Relaxed structures from a DFT study of these cases:
- the reaction O-[C4H12NSi]* + MoO2Cl2 → O-MoOCl2(O[C4H12NSi])* at a full inhibitor layer of bis(dimethylamino)dimethylsilane (bound by SiMe2(NMe2)2 + H* → SiC4H12N* + C2H7N; 2.0 per nm²), less one molecule per cell, on amorphous TiO2 with 4.1 OH per nm²
- the reaction O-H* + MoO2Cl2 → O-MoO2Cl* + HCl at a full inhibitor layer of bis(dimethylamino)dimethylsilane (bound by SiMe2(NMe2)2 + H* → SiC4H12N* + C2H7N; 2.0 per nm²), less one molecule per cell, on amorphous TiO2 with 4.1 OH per nm²
- MoO2Cl2 adsorbed on a full inhibitor layer of bis(dimethylamino)dimethylsilane (bound by SiMe2(NMe2)2 + H* → SiC4H12N* + C2H7N; 2.0 per nm²) on amorphous TiO2 with 4.1 OH per nm²
- the reaction O-H* + MoO2Cl2 → O-MoO2Cl* + HCl at a full inhibitor layer of bis(dimethylamino)dimethylsilane (bound by SiMe2(NMe2)2 + H* → SiC4H12N* + C2H7N; 2.0 per nm²) on amorphous TiO2 with 4.1 OH per nm²
- the reaction O-[C4H12NSi]* + MoO2Cl2 → O-MoOCl2(O[C4H12NSi])* at a full inhibitor layer of bis(dimethylamino)dimethylsilane (bound by SiMe2(NMe2)2 + H* → SiC4H12N* + C2H7N; 2.0 per nm²) on amorphous TiO2 with 4.1 OH per nm²
- MoO2Cl2 adsorbed on a full inhibitor layer of bis(dimethylamino)dimethylsilane (bound by SiMe2(NMe2)2 + H* → SiC4H12N* + C2H7N; 2.0 per nm²), less one molecule per cell, on amorphous TiO2 with 4.1 OH per nm²

They can include metastable forms and reference structures, such as a clean host or a free molecule. Learned potentials proposed many of the starting structures, and made any amorphous part.

A slab (C12Cl2H39MoN3O77Si3Ti36), relaxed in r2SCAN+rVV10 with the first 47 atoms held:
173
Lattice="13 0 0 -6.5 11.2583 0 0 0 27.5" pbc="T T F"
O 7.145 3.862 6
O -3.152 5.491 6.403
O 4.19 3.112 6.476
O 3.922 0.177 6.751
Ti 8.773 4.061 6.781
O -2.293 8.465 6.923
O 9.6 2.466 7.042
Ti 5.65 3.967 7.069
Ti -2.344 6.75 7.476
Ti 3.905 1.723 7.724
O 5.365 5.664 7.66
Ti -2.189 10.043 7.885
O -0.652 6.258 7.987
Ti 9.406 1.253 8.396
O 8.118 4.448 8.43
O 4.618 8.38 8.356
O 4.009 11.092 8.418
O 5.609 2.754 8.466
O 7.615 0.843 8.588
O 2.293 1.978 8.579
O -0.467 9.516 8.633
O -3.709 9.711 8.83
Ti 5.281 6.845 9.042
O 4.681 0.531 9.054
O -3.212 6.684 9.059
O 7.301 7.459 9.077
O 1.489 4.777 9.332
O 6.505 10.214 9.357
Ti 4.756 9.804 9.48
Ti 6.247 1.338 9.596
Ti 8.244 5.801 9.605
Ti 0.101 5.889 9.558
Ti -5.105 9.102 9.731
O 9.809 2.031 9.945
O 3.756 6.204 9.909
Ti 1.299 1.832 10.098
Ti 0.307 9.35 10.187
O 2.165 9.78 10.227
O -0.526 1.768 10.281
O 6.402 5.481 10.282
O 0.693 7.411 10.531
Ti 2.87 4.807 10.566
O -1.097 5.112 10.661
O 4.293 3.589 10.766
O 5.373 8.192 10.752
O -0.17 11.157 10.923
O 1.778 0.325 10.963
O 6.787 2.577 11.054
Ti 10.988 1.415 11.201
O 8.891 5.034 11.155
O 1.818 3.081 11.34
O -1.356 8.983 11.317
O 4.388 10.71 11.283
Ti 5.811 4.259 11.441
O -4.41 8.755 11.413
Ti -2.457 4.943 11.824
Ti 2.658 10.141 11.947
O 8.784 0.715 12.145
O 10.69 3.053 12.134
O 1.977 5.529 12.101
Ti 1.524 7.308 12.292
Ti -2.868 8.582 12.292
O 4.717 5.603 12.395
Ti 5.084 7.523 12.373
O 3.132 8.139 12.372
O 0.946 9.332 12.426
O -2.456 6.777 12.479
Ti 2.158 0.064 12.728
Ti 7.456 1.844 12.662
Ti -0.732 10.388 12.679
O -2.686 10.557 12.775
O 6.819 7.04 12.951
O 11.913 1.185 13.094
Ti 1.904 3.37 13.206
O 6.364 3.87 13.292
O 6.277 0.747 13.459
O 5.418 8.976 13.549
O 2.173 1.624 13.594
O -5.581 10.327 13.573
Ti -1.43 3.001 13.846
O -2.185 4.773 13.766
O 0.288 3.683 13.913
H 0.238 5.927 13.937
O 0.496 6.863 13.871
O -3.777 8.225 14.01
Ti 7.31 8.387 14.018
Ti 5.354 10.824 14.012
O 8.407 2.563 14.109
O -1.003 9.219 14.121
O 3.262 4.012 14.238
Ti 4.799 4.93 14.216
O 3.484 10.628 14.195
Ti -2.97 6.46 14.355
O 4.368 6.637 14.742
O 8.485 5.648 14.925
H 7.081 0.432 15.033
Ti 7.526 4.145 15.012
Ti -0.229 8.144 15.347
O 1.471 8.876 15.338
O 10.864 2.481 15.384
O -1.768 6.971 15.501
O 7.761 0.398 15.735
O 5.913 4.596 15.669
O 6.784 7.998 15.701
O 5.96 11.137 15.657
Ti 9.135 1.886 15.791
Ti 2.707 10.079 15.866
H 0.453 4.665 16.018
H 2.08 1.627 16.109
Ti 5.071 7.557 16.168
H 0.626 2.59 16.341
H 2.357 6.15 16.276
O 4.078 9.044 16.443
O 8.332 3.294 16.484
Cl 4.85 0.357 16.645
H -1.12 5.087 16.717
O 9.864 0.484 16.849
C 1.243 1.81 16.785
H -4.323 9.945 16.764
C -0.044 5.134 16.869
Si 0.296 0.243 17.033
N 0.414 6.519 16.998
C 1.873 6.513 17.188
O -0.588 8.891 17.151
H 10.783 0.469 17.34
H 2.243 7.513 17.404
C -5.058 10.141 17.549
H 1.654 2.182 17.727
O 4.992 6.697 17.727
H -2.8 6.787 17.712
H 0.222 4.556 17.765
H 7.45 9.197 17.776
O 1.653 10.028 17.785
Mo 0.1 10.81 17.949
H 5.056 3.706 18.014
H 8.141 5.835 18.019
H 2.157 5.851 18.013
H -1.038 2.583 18.111
Si -0.479 7.544 18.149
N 12.031 0.485 18.247
H 7.283 4.334 18.372
H -4.503 10.471 18.433
C -2.161 6.923 18.581
Cl 7.271 1.591 18.726
H 3.501 4.137 18.709
H 5.292 9.696 18.686
C 7.75 5.202 18.83
C 11.861 1.802 18.864
C 4.579 4.151 18.889
H -2.11 5.981 19.133
Si 5.163 5.893 19.171
H -2.634 7.658 19.24
C 5.235 10.66 19.189
H 10.856 1.873 19.292
H 8.604 4.848 19.42
O -0.576 10.31 19.396
H 7.793 7.793 19.637
H 1.436 8.257 19.605
H 4.214 10.776 19.566
H -0.411 1.983 19.664
N 6.803 5.907 19.672
C 0.515 7.687 19.709
H 4.786 3.516 19.752
H 0.779 6.666 20.008
H 5.926 10.66 20.041
H 3.082 6.631 20.261
C 7.396 7.046 20.342
C 4.144 6.795 20.442
H 4.312 7.874 20.413
H -0.075 8.123 20.513
H 8.233 6.719 20.971
H 6.669 7.539 20.988
H 4.369 6.441 21.45

A slab (C12H39N3O75Si3Ti36), relaxed in r2SCAN+rVV10 with the first 47 atoms held:
168
Lattice="13 0 0 -6.5 11.2583 0 0 0 30" pbc="T T F"
O 7.145 3.862 6
O -3.152 5.491 6.403
O 4.19 3.112 6.476
O 3.922 0.177 6.751
Ti 8.773 4.061 6.781
O -2.293 8.465 6.923
O 9.6 2.466 7.042
Ti 5.65 3.967 7.07
Ti -2.344 6.75 7.475
Ti 3.905 1.723 7.724
O 5.365 5.664 7.66
Ti -2.189 10.043 7.885
O -0.652 6.258 7.987
Ti 9.406 1.253 8.396
O 8.118 4.448 8.43
O 4.618 8.38 8.356
O 4.009 11.092 8.418
O 5.609 2.754 8.466
O 7.615 0.843 8.588
O 2.293 1.978 8.579
O -0.467 9.516 8.633
O -3.709 9.711 8.83
Ti 5.281 6.845 9.042
O 4.681 0.531 9.054
O -3.212 6.684 9.059
O 7.301 7.459 9.077
O 1.489 4.777 9.332
O 6.505 10.214 9.357
Ti 4.756 9.804 9.48
Ti 6.247 1.338 9.596
Ti 8.244 5.801 9.605
Ti 0.101 5.889 9.558
Ti -5.105 9.102 9.731
O 9.809 2.031 9.945
O 3.756 6.204 9.909
Ti 1.299 1.832 10.098
Ti 0.307 9.35 10.187
O 2.165 9.78 10.227
O -0.526 1.768 10.281
O 6.402 5.481 10.282
O 0.693 7.411 10.531
Ti 2.87 4.807 10.566
O -1.097 5.112 10.661
O 4.293 3.589 10.766
O 5.373 8.192 10.752
O -0.17 11.157 10.923
O 1.778 0.325 10.963
O 6.789 2.587 11.053
Ti 10.987 1.419 11.196
O 8.904 5.04 11.155
O 1.807 3.078 11.346
O -1.356 8.975 11.332
O 4.397 10.722 11.271
Ti 5.807 4.261 11.444
O -4.423 8.719 11.418
Ti -2.45 4.941 11.833
Ti 2.664 10.143 11.955
O 8.773 0.72 12.147
O 1.954 5.514 12.106
O 10.69 3.05 12.152
Ti 1.51 7.303 12.311
Ti -2.874 8.562 12.291
O 4.684 5.592 12.382
Ti 5.069 7.506 12.359
O 3.13 8.119 12.366
O 0.953 9.343 12.434
O -2.439 6.764 12.508
Ti 2.172 0.09 12.725
Ti 7.448 1.854 12.66
Ti -0.736 10.384 12.682
O -2.703 10.541 12.77
O 6.81 6.976 12.959
O 11.934 1.195 13.081
Ti 1.87 3.401 13.215
O 6.344 3.881 13.302
O 6.231 0.781 13.431
O 5.466 8.956 13.499
O 2.182 1.647 13.592
O -5.574 10.335 13.565
O -2.188 4.758 13.789
Ti -1.466 2.996 13.883
O 0.505 6.906 13.893
Ti 5.45 10.82 13.927
O 0.26 3.657 13.969
H 0.222 5.98 13.969
O -3.765 8.205 14.019
Ti 7.322 8.348 13.974
O 3.532 10.524 14.001
O 8.396 2.599 14.108
O 3.23 4.037 14.247
Ti 4.771 4.953 14.21
O -0.987 9.29 14.154
Ti -2.949 6.447 14.395
O 4.36 6.666 14.723
H 7.114 0.355 14.866
Ti 7.49 4.139 15.023
O 8.522 5.597 14.992
O 10.787 2.425 15.403
O 1.521 8.832 15.404
O 7.867 0.321 15.486
O -1.727 6.951 15.519
Ti -0.278 8.234 15.451
Ti 2.755 10.074 15.622
O 5.907 11.187 15.604
O 5.884 4.639 15.666
O 6.804 8.013 15.666
Ti 9.051 1.845 15.792
H 1.915 1.85 16.088
Ti 5.088 7.591 16.14
H 2.09 5.748 16.284
H 0.43 2.736 16.419
O 4.101 9.073 16.398
O 8.154 3.175 16.528
H -0.193 4.868 16.505
H -4.314 10.135 16.592
C 1.086 1.95 16.792
O 9.709 0.348 16.88
Si 0.232 0.318 16.984
H 2.508 7.27 17.078
O -0.654 9.056 17.051
C 1.912 6.367 17.169
H 10.63 0.344 17.312
N 0.491 6.708 17.265
C -0.294 5.477 17.408
C -5.022 10.273 17.413
H -1.35 5.696 17.543
H 7.547 9.296 17.629
O 5.099 6.754 17.72
H 1.499 2.277 17.751
H 7.934 5.202 17.862
H 8.662 6.812 17.866
H -1.222 2.531 18.124
H 2.254 5.809 18.051
N 11.995 0.441 18.232
H 6.107 3.796 18.19
Si -0.009 8.117 18.234
H 0.066 4.885 18.261
H -4.448 10.605 18.284
H 2.282 9.123 18.366
C 8.305 5.994 18.511
H 4.402 3.993 18.557
H 5.403 9.635 18.644
C 11.739 1.733 18.866
C 5.41 4.214 18.918
H -2.247 7.406 18.983
C 1.453 8.924 19.048
H 9.168 5.592 19.06
Si 5.633 6.047 19.119
C 5.308 10.588 19.164
H 10.736 1.732 19.306
N 7.274 6.437 19.43
C -1.314 7.68 19.478
H 1.142 9.879 19.479
H 4.299 10.631 19.588
H -0.54 1.959 19.662
H 8.079 8.367 19.791
H 5.556 3.698 19.87
H 1.843 8.302 19.858
H 6.03 10.615 19.991
H -1.016 6.856 20.131
H -1.521 8.549 20.109
H 3.539 6.398 20.337
C 7.736 7.47 20.328
C 4.572 6.718 20.498
H 4.572 7.81 20.523
H 8.585 7.11 20.924
H 6.946 7.769 21.018
H 4.884 6.351 21.478

A slab (C12H39N3O75Si3Ti36), relaxed in r2SCAN+rVV10 with the first 47 atoms held:
168
Lattice="13 0 0 -6.5 11.2583 0 0 0 30" pbc="T T F"
O 7.145 3.862 6
O -3.152 5.491 6.403
O 4.19 3.112 6.476
O 3.922 0.177 6.751
Ti 8.773 4.061 6.781
O -2.293 8.465 6.923
O 9.6 2.466 7.042
Ti 5.65 3.967 7.07
Ti -2.344 6.75 7.475
Ti 3.905 1.723 7.724
O 5.365 5.664 7.66
Ti -2.189 10.043 7.885
O -0.652 6.258 7.987
Ti 9.406 1.253 8.396
O 8.118 4.448 8.43
O 4.618 8.38 8.356
O 4.009 11.092 8.418
O 5.609 2.754 8.466
O 7.615 0.843 8.588
O 2.293 1.978 8.579
O -0.467 9.516 8.633
O -3.709 9.711 8.83
Ti 5.281 6.845 9.042
O 4.681 0.531 9.054
O -3.212 6.684 9.059
O 7.301 7.459 9.077
O 1.489 4.777 9.332
O 6.505 10.214 9.357
Ti 4.756 9.804 9.48
Ti 6.247 1.338 9.596
Ti 8.244 5.801 9.605
Ti 0.101 5.889 9.558
Ti -5.105 9.102 9.731
O 9.809 2.031 9.945
O 3.756 6.204 9.909
Ti 1.299 1.832 10.098
Ti 0.307 9.35 10.187
O 2.165 9.78 10.227
O -0.526 1.768 10.281
O 6.402 5.481 10.282
O 0.693 7.411 10.531
Ti 2.87 4.807 10.566
O -1.097 5.112 10.661
O 4.293 3.589 10.766
O 5.373 8.192 10.752
O -0.17 11.157 10.923
O 1.778 0.325 10.963
O 6.78 2.579 11.061
Ti 10.989 1.42 11.197
O 8.898 5.031 11.153
O 1.805 3.087 11.333
O -1.364 8.974 11.318
O 4.393 10.724 11.268
Ti 5.805 4.262 11.445
O -4.412 8.731 11.416
Ti -2.456 4.942 11.83
Ti 2.671 10.135 11.951
O 8.767 0.713 12.146
O 10.697 3.05 12.148
O 1.957 5.509 12.11
Ti 1.506 7.304 12.31
Ti -2.87 8.571 12.302
O 4.692 5.598 12.383
Ti 5.078 7.515 12.368
O 3.127 8.119 12.368
O 0.948 9.335 12.429
O -2.458 6.764 12.504
Ti 2.163 0.098 12.725
Ti 7.436 1.828 12.66
Ti -0.74 10.374 12.676
O -2.703 10.565 12.755
O 6.812 7.002 12.976
O 11.929 1.197 13.1
Ti 1.856 3.431 13.198
O 6.336 3.881 13.306
O 6.239 0.75 13.46
O 5.45 8.967 13.516
O 2.136 1.67 13.567
O -5.594 10.347 13.561
O -2.221 4.753 13.785
Ti -1.464 3.001 13.881
H 0.215 5.941 13.947
O 0.484 6.872 13.876
O 0.251 3.694 13.961
O -3.782 8.211 14.025
Ti 7.309 8.371 14.01
O 3.521 10.536 14.006
Ti 5.461 10.826 13.963
O 8.38 2.583 14.108
O -1.043 9.225 14.101
O 3.222 4.031 14.244
Ti 4.763 4.948 14.208
Ti -2.982 6.441 14.386
O 4.358 6.658 14.723
H 7.08 0.339 14.982
Ti 7.469 4.137 15.023
O 8.486 5.603 14.993
O 1.48 8.834 15.324
O 10.778 2.429 15.394
Ti -0.301 8.194 15.416
H -2.808 10.587 15.415
O -1.764 6.93 15.518
O 7.854 0.317 15.575
Ti 2.727 10.051 15.593
H 2.953 0.918 15.702
O 5.866 4.621 15.671
O 6.77 8.027 15.694
O 5.929 11.143 15.657
Ti 9.046 1.859 15.77
H 1.189 2.353 16.143
H 2.137 5.804 16.217
Ti 5.061 7.576 16.158
C -3.287 11.226 16.166
H -0.069 4.804 16.422
O 4.034 9.038 16.393
O 8.151 3.173 16.523
H -3.568 8.663 16.716
N -4.462 10.57 16.72
O 9.803 0.347 16.831
Si 0.531 0.086 16.921
H 3.961 0.156 16.948
H 10.766 0.314 16.91
O -0.669 9.024 17.013
C 0.757 1.925 17.05
C 1.922 6.397 17.111
H 2.489 7.321 17.054
H -0.21 2.408 17.208
N 0.487 6.685 17.186
C -0.241 5.415 17.312
H -1.311 5.58 17.406
C -4.11 9.332 17.393
O 5.074 6.718 17.723
H -4.997 8.807 17.739
H 1.415 2.179 17.886
H 2.264 5.831 17.987
H 8.641 6.467 18.041
H 5.903 3.709 18.137
H 7.863 4.883 18.11
H 0.117 4.85 18.182
Si -0.057 8.056 18.193
H -3.449 9.529 18.25
H 5.849 9.624 18.308
H 2.19 9.143 18.41
C 6.189 10.653 18.438
H 4.203 3.972 18.483
C 8.217 5.712 18.721
H 5.316 11.244 18.725
C 5.213 4.137 18.866
H -2.278 7.204 18.86
Si 5.509 5.953 19.128
C 1.364 8.866 19.069
H -6.113 10.675 19.28
H 9.031 5.333 19.353
C -1.383 7.542 19.383
N 7.147 6.25 19.539
H 1.011 9.778 19.557
H 5.318 3.588 19.805
H 1.774 8.212 19.844
H 8.05 8.134 19.919
H -1.049 6.74 20.046
H -1.668 8.393 20.007
H 3.381 6.322 20.286
C 7.601 7.281 20.446
C 4.411 6.642 20.468
H 4.415 7.734 20.479
H 8.367 6.883 21.125
H 6.777 7.656 21.054
H 4.697 6.285 21.46

A slab (C12Cl2H39MoN3O77Si3Ti36), relaxed in r2SCAN+rVV10 with the first 47 atoms held:
173
Lattice="13 0 0 -6.5 11.2583 0 0 0 27.5" pbc="T T F"
O 7.145 3.862 6
O -3.152 5.491 6.403
O 4.19 3.112 6.476
O 3.922 0.177 6.751
Ti 8.773 4.061 6.781
O -2.293 8.465 6.923
O 9.6 2.466 7.042
Ti 5.65 3.967 7.069
Ti -2.344 6.75 7.476
Ti 3.905 1.723 7.724
O 5.365 5.664 7.66
Ti -2.189 10.043 7.885
O -0.652 6.258 7.987
Ti 9.406 1.253 8.396
O 8.118 4.448 8.43
O 4.618 8.38 8.356
O 4.009 11.092 8.418
O 5.609 2.754 8.466
O 7.615 0.843 8.588
O 2.293 1.978 8.579
O -0.467 9.516 8.633
O -3.709 9.711 8.83
Ti 5.281 6.845 9.042
O 4.681 0.531 9.054
O -3.212 6.684 9.059
O 7.301 7.459 9.077
O 1.489 4.777 9.332
O 6.505 10.214 9.357
Ti 4.756 9.804 9.48
Ti 6.247 1.338 9.596
Ti 8.244 5.801 9.605
Ti 0.101 5.889 9.558
Ti -5.105 9.102 9.731
O 9.809 2.031 9.945
O 3.756 6.204 9.909
Ti 1.299 1.832 10.098
Ti 0.307 9.35 10.187
O 2.165 9.78 10.227
O -0.526 1.768 10.281
O 6.402 5.481 10.282
O 0.693 7.411 10.531
Ti 2.87 4.807 10.566
O -1.097 5.112 10.661
O 4.293 3.589 10.766
O 5.373 8.192 10.752
O -0.17 11.157 10.923
O 1.778 0.325 10.963
O 6.79 2.562 11.111
Ti 10.981 1.423 11.204
O 8.886 5.04 11.16
O 1.815 3.087 11.327
O -1.346 8.983 11.319
O 4.402 10.725 11.266
Ti 5.808 4.241 11.429
O -4.43 8.776 11.433
Ti -2.458 4.96 11.821
Ti 2.689 10.112 11.961
O 10.679 3.07 12.143
O 1.933 5.509 12.099
O 8.841 0.736 12.172
O 4.632 5.581 12.295
Ti 1.495 7.299 12.303
O 3.118 8.12 12.311
Ti -2.858 8.608 12.277
Ti 5.064 7.505 12.358
O 0.956 9.337 12.433
O -2.447 6.794 12.466
Ti 2.163 0.078 12.732
Ti 7.52 1.827 12.701
Ti -0.701 10.384 12.719
O -2.672 10.585 12.759
O 6.8 6.956 12.939
O 11.848 1.213 13.139
Ti 1.828 3.405 13.191
O 6.212 3.907 13.348
O 5.506 8.964 13.434
O 6.412 0.689 13.55
O 2.143 1.658 13.56
O -5.591 10.373 13.611
O -2.196 4.791 13.765
Ti -1.505 3.013 13.879
O 0.208 3.657 13.924
H 0.182 5.92 13.918
O 0.445 6.853 13.853
O -3.759 8.241 13.996
Ti 7.316 8.348 13.95
O 3.52 10.417 13.983
Ti 5.397 10.798 13.951
O 8.364 2.715 14.134
Ti 4.64 5.016 14.099
O -1.01 9.231 14.132
O 3.136 4.048 14.273
Ti -2.939 6.494 14.341
O 4.221 6.73 14.507
Ti 7.363 4.34 14.937
O 8.519 5.674 14.89
H 7.519 0.353 15.12
O 1.534 8.761 15.244
Ti -0.279 8.154 15.429
O 10.738 2.579 15.479
O -1.759 6.952 15.535
H -3.076 10.339 15.498
O 5.825 5.125 15.581
O 6.811 7.901 15.614
Ti 2.855 9.787 15.645
O 8.301 0.403 15.708
H 2.756 0.711 15.72
O 5.725 11.099 15.666
Ti 9.02 2.185 15.9
H 1.119 2.214 16.108
H 0.41 4.691 16.134
Ti 5.19 7.215 16.077
O 4.201 8.752 16.208
C -3.524 11.029 16.224
H 2.363 6.143 16.256
O 7.911 3.454 16.468
N -4.723 10.452 16.813
H -1.109 5.171 16.908
H -3.914 8.512 16.91
Si 0.297 0.035 16.961
C 0.624 1.859 17.014
C -0.026 5.187 17.005
H -2.763 11.224 16.993
H -0.316 2.402 17.113
N 0.48 6.563 17.092
O -0.582 8.913 17.072
C 1.943 6.506 17.199
H 2.367 7.483 17.412
C -4.417 9.243 17.552
H 5.465 3.47 17.736
O 2.471 10.067 17.682
O 9.448 1.622 17.806
O 5.09 6.616 17.771
H 1.26 2.113 17.867
H 0.258 4.613 17.893
H 7.68 8.775 17.94
H 3.776 3.865 18.039
H 2.243 5.818 17.997
H -2.659 6.783 17.986
Si -0.364 7.704 18.178
H 5.404 9.718 18.304
H -3.742 9.464 18.393
C 4.773 3.851 18.489
C 5.873 10.692 18.458
Mo 8.59 0.255 18.583
O 6.932 0.527 18.559
H 11.589 0.157 18.696
H 8.632 4.765 18.831
C -1.956 6.991 18.793
H 10.632 2.685 18.921
Si 5.247 5.562 19.045
H 7.343 3.588 19.091
H 4.756 3.145 19.322
H -1.784 6.064 19.346
H 6.528 10.637 19.331
H 1.71 8.414 19.398
C 7.812 4.48 19.505
H -2.424 7.7 19.48
H 8.26 7.112 19.629
C 0.665 8.223 19.633
N 6.845 5.545 19.659
Cl -1.599 3.148 19.855
H 3.053 6.168 20.04
H 0.236 9.13 20.07
C 7.422 6.742 20.234
H 6.682 7.542 20.297
C 4.096 6.228 20.355
H 0.63 7.449 20.405
H 8.258 4.22 20.475
H 4.303 7.279 20.575
Cl 9.235 0.059 20.727
H 7.804 6.554 21.247
H 4.2 5.664 21.285

A slab (C12ClH38MoN3O77Si3Ti36), relaxed in r2SCAN+rVV10 with the first 47 atoms held:
171
Lattice="13 0 0 -6.5 11.2583 0 0 0 27.5" pbc="T T F"
O 7.145 3.862 6
O -3.152 5.491 6.403
O 4.19 3.112 6.476
O 3.922 0.177 6.751
Ti 8.773 4.061 6.781
O -2.293 8.465 6.923
O 9.6 2.466 7.042
Ti 5.65 3.967 7.069
Ti -2.344 6.75 7.476
Ti 3.905 1.723 7.724
O 5.365 5.664 7.66
Ti -2.189 10.043 7.885
O -0.652 6.258 7.987
Ti 9.406 1.253 8.396
O 8.118 4.448 8.43
O 4.618 8.38 8.356
O 4.009 11.092 8.418
O 5.609 2.754 8.466
O 7.615 0.843 8.588
O 2.293 1.978 8.579
O -0.467 9.516 8.633
O -3.709 9.711 8.83
Ti 5.281 6.845 9.042
O 4.681 0.531 9.054
O -3.212 6.684 9.059
O 7.301 7.459 9.077
O 1.489 4.777 9.332
O 6.505 10.214 9.357
Ti 4.756 9.804 9.48
Ti 6.247 1.338 9.596
Ti 8.244 5.801 9.605
Ti 0.101 5.889 9.558
Ti -5.105 9.102 9.731
O 9.809 2.031 9.945
O 3.756 6.204 9.909
Ti 1.299 1.832 10.098
Ti 0.307 9.35 10.187
O 2.165 9.78 10.227
O -0.526 1.768 10.281
O 6.402 5.481 10.282
O 0.693 7.411 10.531
Ti 2.87 4.807 10.566
O -1.097 5.112 10.661
O 4.293 3.589 10.766
O 5.373 8.192 10.752
O -0.17 11.157 10.923
O 1.778 0.325 10.963
O 6.791 2.563 11.111
Ti 10.981 1.422 11.204
O 8.886 5.04 11.16
O 1.813 3.088 11.327
O -1.345 8.982 11.321
O 4.403 10.724 11.266
Ti 5.808 4.241 11.429
O -4.431 8.775 11.434
Ti -2.458 4.96 11.82
Ti 2.689 10.112 11.961
O 10.679 3.071 12.142
O 1.931 5.507 12.101
O 8.843 0.736 12.17
O 4.63 5.583 12.293
Ti 1.495 7.299 12.304
O 3.117 8.119 12.309
Ti -2.859 8.609 12.277
Ti 5.064 7.505 12.357
O 0.956 9.337 12.433
O -2.448 6.795 12.465
Ti 2.163 0.081 12.733
Ti 7.526 1.83 12.7
Ti -0.701 10.386 12.716
O -2.671 10.586 12.761
O 6.801 6.956 12.939
O 11.851 1.212 13.135
Ti 1.828 3.41 13.191
O 6.208 3.908 13.348
O 5.508 8.965 13.43
O 6.417 0.689 13.547
O 2.142 1.662 13.557
O -5.589 10.374 13.611
O -2.189 4.794 13.763
Ti -1.503 3.012 13.876
O 0.21 3.658 13.931
H 0.176 5.924 13.918
O 0.445 6.856 13.855
Ti 7.317 8.349 13.949
Ti 5.394 10.797 13.949
O -3.757 8.242 13.997
O 3.521 10.413 13.982
O 8.362 2.722 14.13
Ti 4.642 5.016 14.098
O -1.011 9.235 14.135
O 3.138 4.049 14.274
Ti -2.938 6.494 14.341
O 4.224 6.733 14.503
Ti 7.365 4.337 14.936
O 8.523 5.672 14.892
H 7.528 0.359 15.082
O 1.533 8.762 15.248
Ti -0.282 8.158 15.426
O 10.736 2.574 15.467
O -1.758 6.952 15.536
H -3.08 10.417 15.47
O 5.826 5.127 15.579
O 6.81 7.906 15.614
Ti 2.852 9.792 15.649
O 8.298 0.406 15.686
H 2.724 0.772 15.735
O 5.725 11.096 15.666
Ti 9.02 2.18 15.907
Ti 5.189 7.217 16.073
H 1.015 2.255 16.165
H 0.394 4.684 16.159
H 2.354 6.127 16.249
O 4.198 8.751 16.206
C -3.532 11.084 16.216
O 7.903 3.447 16.466
N -4.713 10.473 16.806
H -1.119 5.183 16.926
H -3.864 8.548 16.865
Si 0.288 0.019 16.967
H 3.735 0.017 16.98
C -0.037 5.19 17.025
C 0.568 1.85 17.075
N 0.481 6.56 17.104
O -0.583 8.916 17.073
H -0.387 2.357 17.226
C 1.944 6.496 17.196
H 2.375 7.473 17.399
C -4.377 9.259 17.524
H 5.467 3.459 17.72
O 2.48 10.084 17.685
O 9.463 1.611 17.785
O 5.084 6.615 17.768
H 1.232 2.092 17.91
H 0.246 4.617 17.916
H 7.732 8.767 17.911
H 3.777 3.856 18.015
H 2.251 5.811 17.994
H -2.642 6.783 18.01
Si -0.349 7.717 18.181
H 5.415 9.658 18.289
H -3.7 9.479 18.362
C 4.771 3.841 18.47
C 5.881 10.631 18.456
Mo 8.652 0.268 18.618
H 11.594 0.086 18.712
O 6.993 0.549 18.663
H 8.636 4.719 18.844
C -1.938 7.002 18.812
Si 5.246 5.55 19.03
H 7.328 3.563 19.095
H 4.749 3.133 19.302
H 6.543 10.563 19.322
H -1.76 6.084 19.378
H 1.735 8.42 19.384
C 7.801 4.453 19.508
H -2.408 7.717 19.492
N 6.847 5.532 19.634
H 8.282 7.08 19.597
C 0.689 8.244 19.628
H 3.056 6.169 20.037
H 0.273 9.165 20.05
C 7.43 6.733 20.195
H 6.699 7.543 20.227
C 4.101 6.207 20.352
H 0.649 7.484 20.412
H 8.225 4.194 20.49
H 4.324 7.25 20.591
Cl 9.378 0.064 20.745
H 7.791 6.563 21.219
H 4.197 5.625 21.272
